Relaxed point defects in Ti2ZnSi4 (Cmcm)

Each is one defect in a periodic cell, named by the atoms that it adds and removes. Nearby atoms may have rearranged, and its site needn't be the most stable one. Unless it was free, the lattice is the bulk crystal's, which may come from another functional.

One Ti vacancy (Si40Ti19Zn10), relaxed in r2SCAN:
69
Lattice="1.7894 15.3214 0 5.3682 -15.3214 -3.5943 -5.3682 -15.3214 -7.1885" pbc="T T T"
Si 0 -24.699 -9.885
Si 1.755 -18.776 -9.884
Si 0 -16.1 -9.884
Ti 1.789 -13.957 -9.886
Si -1.717 -21.051 -8.164
Si 1.711 -21.051 -8.159
Zn 0 -22.924 -8.093
Si 0.004 -18.775 -8.119
Si -3.579 -18.686 -8.087
Ti -1.775 -16.723 -8.092
Ti 1.783 -16.72 -8.097
Si 0 -14.545 -8.082
Si -1.79 -11.969 -8.088
Si 1.787 -11.966 -8.088
Ti 0.004 -9.992 -8.086
Ti 3.577 -9.992 -8.09
Zn -1.789 -7.606 -8.087
Si 1.79 -18.682 -6.288
Si 0.006 -16.134 -6.291
Si 3.573 -16.136 -6.288
Ti -1.791 -13.959 -6.29
Ti 1.79 -13.959 -6.293
Si -3.577 -11.962 -6.289
Si 0 -11.966 -6.291
Si 3.58 -11.965 -6.29
Si -1.793 -9.456 -6.298
Si 1.798 -9.455 -6.295
Zn -3.585 -7.598 -6.29
Zn -0.008 -7.642 -6.308
Zn 3.578 -7.601 -6.29
Ti -1.784 -5.336 -6.284
Ti 1.785 -5.336 -6.282
Si 0.009 -3.355 -6.283
Si -1.791 -0.817 -6.294
Si 3.58 -14.545 -4.499
Si 1.791 -11.971 -4.494
Ti 0 -10.011 -4.493
Ti 3.58 -9.992 -4.489
Zn -1.808 -7.646 -4.484
Zn 1.808 -7.647 -4.501
Zn 5.368 -7.603 -4.487
Si 0 -5.864 -4.493
Si 5.366 -3.455 -4.458
Si -1.781 -3.358 -4.5
Si 1.782 -3.358 -4.485
Ti 0.001 -1.372 -4.491
Ti 3.587 -1.399 -4.482
Si -1.793 0.764 -4.493
Si 1.794 0.767 -4.493
Si -0.001 3.351 -4.494
Si 3.657 -5.73 -4.421
Zn 3.585 -7.597 -2.695
Ti -1.784 -5.336 -2.703
Ti 1.784 -5.337 -2.7
Si 3.618 -3.458 -2.692
Si -0.007 -3.355 -2.701
Si 1.793 -0.816 -2.692
Ti 0 1.362 -2.695
Ti 3.581 1.363 -2.696
Si 1.79 3.353 -2.694
Si 5.369 3.36 -2.697
Si -0.009 5.867 -2.691
Si 3.582 5.865 -2.687
Zn 1.798 7.679 -2.677
Ti -0.011 -1.401 -0.892
Si 1.791 0.766 -0.899
Si 0 3.356 -0.9
Ti 1.785 5.33 -0.899
Si 1.716 9.592 -0.822

One Zn vacancy (Si40Ti20Zn9), relaxed in r2SCAN:
69
Lattice="1.7894 15.3214 0 5.3682 -15.3214 -3.5943 -5.3682 -15.3214 -7.1885" pbc="T T T"
Si -0.058 -24.743 -9.888
Ti 0.015 -20.63 -9.884
Si 1.787 -18.673 -9.882
Si -0.001 -16.109 -9.884
Ti 1.79 -13.956 -9.884
Zn -0.078 -22.984 -8.181
Zn -1.696 -7.664 -8.164
Si -1.786 -21.22 -8.143
Si 1.786 -21.162 -8.082
Si -3.576 -18.677 -8.087
Si -0.005 -18.677 -8.086
Ti -1.79 -16.687 -8.085
Ti 1.79 -16.691 -8.084
Si 0 -14.534 -8.087
Si -1.79 -11.97 -8.092
Si 1.79 -11.969 -8.091
Ti 0 -10.013 -8.071
Ti 3.574 -9.997 -8.092
Si 1.789 -18.675 -6.287
Si -0.001 -16.109 -6.29
Si 3.579 -16.108 -6.29
Ti -1.791 -13.952 -6.29
Ti 1.789 -13.953 -6.291
Si -3.58 -11.964 -6.291
Si 0 -11.967 -6.292
Si 3.58 -11.967 -6.288
Si -1.794 -9.48 -6.292
Si 1.79 -9.471 -6.29
Zn -3.572 -7.663 -6.319
Zn 0.029 -7.651 -6.282
Zn 3.55 -7.651 -6.298
Ti -1.784 -5.324 -6.295
Ti 1.789 -5.316 -6.29
Si 0.001 -3.353 -6.291
Si -1.789 -0.787 -6.29
Si 3.58 -14.534 -4.493
Si 1.789 -11.969 -4.491
Ti 0.005 -9.998 -4.488
Ti 3.579 -10.013 -4.509
Zn -1.789 -7.663 -4.493
Si 0.002 -5.84 -4.497
Si -1.79 -3.356 -4.493
Si 1.793 -3.355 -4.494
Si 5.365 -3.356 -4.493
Ti 0 -1.37 -4.493
Ti 3.58 -1.366 -4.493
Si -1.789 0.787 -4.493
Si 1.789 0.786 -4.493
Si 0 3.353 -4.494
Zn 1.868 -7.663 -4.399
Zn 5.274 -7.664 -4.415
Si 3.575 -5.898 -4.436
Ti -1.794 -5.324 -2.691
Ti 1.775 -5.309 -2.696
Si 0.002 -3.351 -2.696
Si 3.579 -3.347 -2.695
Si 1.789 -0.788 -2.695
Ti 0.001 1.369 -2.698
Ti 3.578 1.366 -2.698
Si 1.792 3.357 -2.695
Si 5.369 3.351 -2.696
Si 0.005 5.841 -2.693
Si 3.637 5.9 -2.693
Zn 1.782 7.658 -2.667
Ti 0 -1.368 -0.897
Si 1.789 0.788 -0.899
Si 0.001 3.352 -0.896
Ti 1.789 5.317 -0.899
Si 1.789 9.471 -0.898

One Si vacancy (Si39Ti20Zn10), relaxed in r2SCAN:
69
Lattice="1.7894 15.3214 0 5.3682 -15.3214 -3.5943 -5.3682 -15.3214 -7.1885" pbc="T T T"
Ti 0 -20.671 -9.884
Si 1.79 -18.688 -9.883
Si -0.001 -16.104 -9.886
Ti 1.789 -13.946 -9.885
Zn 0 -23.091 -8.139
Si -1.773 -21.228 -8.103
Si 1.773 -21.229 -8.103
Si -3.579 -18.689 -8.086
Si -0.002 -18.692 -8.087
Ti -1.788 -16.695 -8.088
Ti 1.788 -16.697 -8.089
Si 0 -14.53 -8.088
Si -1.79 -11.964 -8.088
Si 1.792 -11.91 -8.111
Zn -1.79 -7.672 -8.087
Ti -0.058 -9.998 -8.03
Ti 3.635 -9.999 -8.028
Si 1.79 -18.684 -6.29
Si 0.001 -16.108 -6.292
Si 3.578 -16.106 -6.29
Ti -1.796 -13.95 -6.289
Ti 1.786 -13.949 -6.299
Si -0.009 -11.962 -6.293
Si 3.579 -11.962 -6.29
Si -3.601 -11.907 -6.292
Si -1.847 -9.543 -6.278
Si 1.776 -9.543 -6.345
Zn -3.635 -7.767 -6.29
Zn -0.004 -7.672 -6.286
Zn 3.579 -7.668 -6.29
Ti -1.784 -5.327 -6.29
Ti 1.789 -5.326 -6.285
Si -0.002 -3.362 -6.29
Si -1.789 -0.783 -6.289
Ti 3.522 -9.999 -4.553
Si 3.579 -14.528 -4.495
Si 1.79 -11.968 -4.504
Ti -0.001 -9.998 -4.493
Zn -1.785 -7.676 -4.49
Zn 1.785 -7.676 -4.496
Si 3.595 -5.909 -4.477
Si 0 -5.842 -4.493
Si -1.791 -3.368 -4.49
Si 1.791 -3.367 -4.496
Si 5.369 -3.371 -4.494
Ti 0 -1.374 -4.492
Ti 3.58 -1.374 -4.491
Si -1.79 0.793 -4.492
Si 1.789 0.782 -4.493
Si -0.003 3.354 -4.485
Zn 5.369 -7.771 -4.441
Zn 3.636 -7.769 -2.696
Zn 0.004 -7.671 -2.701
Ti -1.79 -5.327 -2.701
Ti 1.785 -5.326 -2.696
Si 0.002 -3.363 -2.692
Si 3.577 -3.366 -2.696
Si 1.788 -0.786 -2.693
Ti 0.002 1.372 -2.689
Ti 3.585 1.371 -2.699
Si 1.799 3.359 -2.694
Si 5.39 3.415 -2.694
Si 3.637 5.779 -2.709
Si 0.014 5.778 -2.641
Ti 1.847 5.322 -0.957
Ti -0.001 -1.375 -0.894
Si 1.79 0.792 -0.898
Si -0.004 3.411 -0.878
Si 1.773 9.414 -0.883
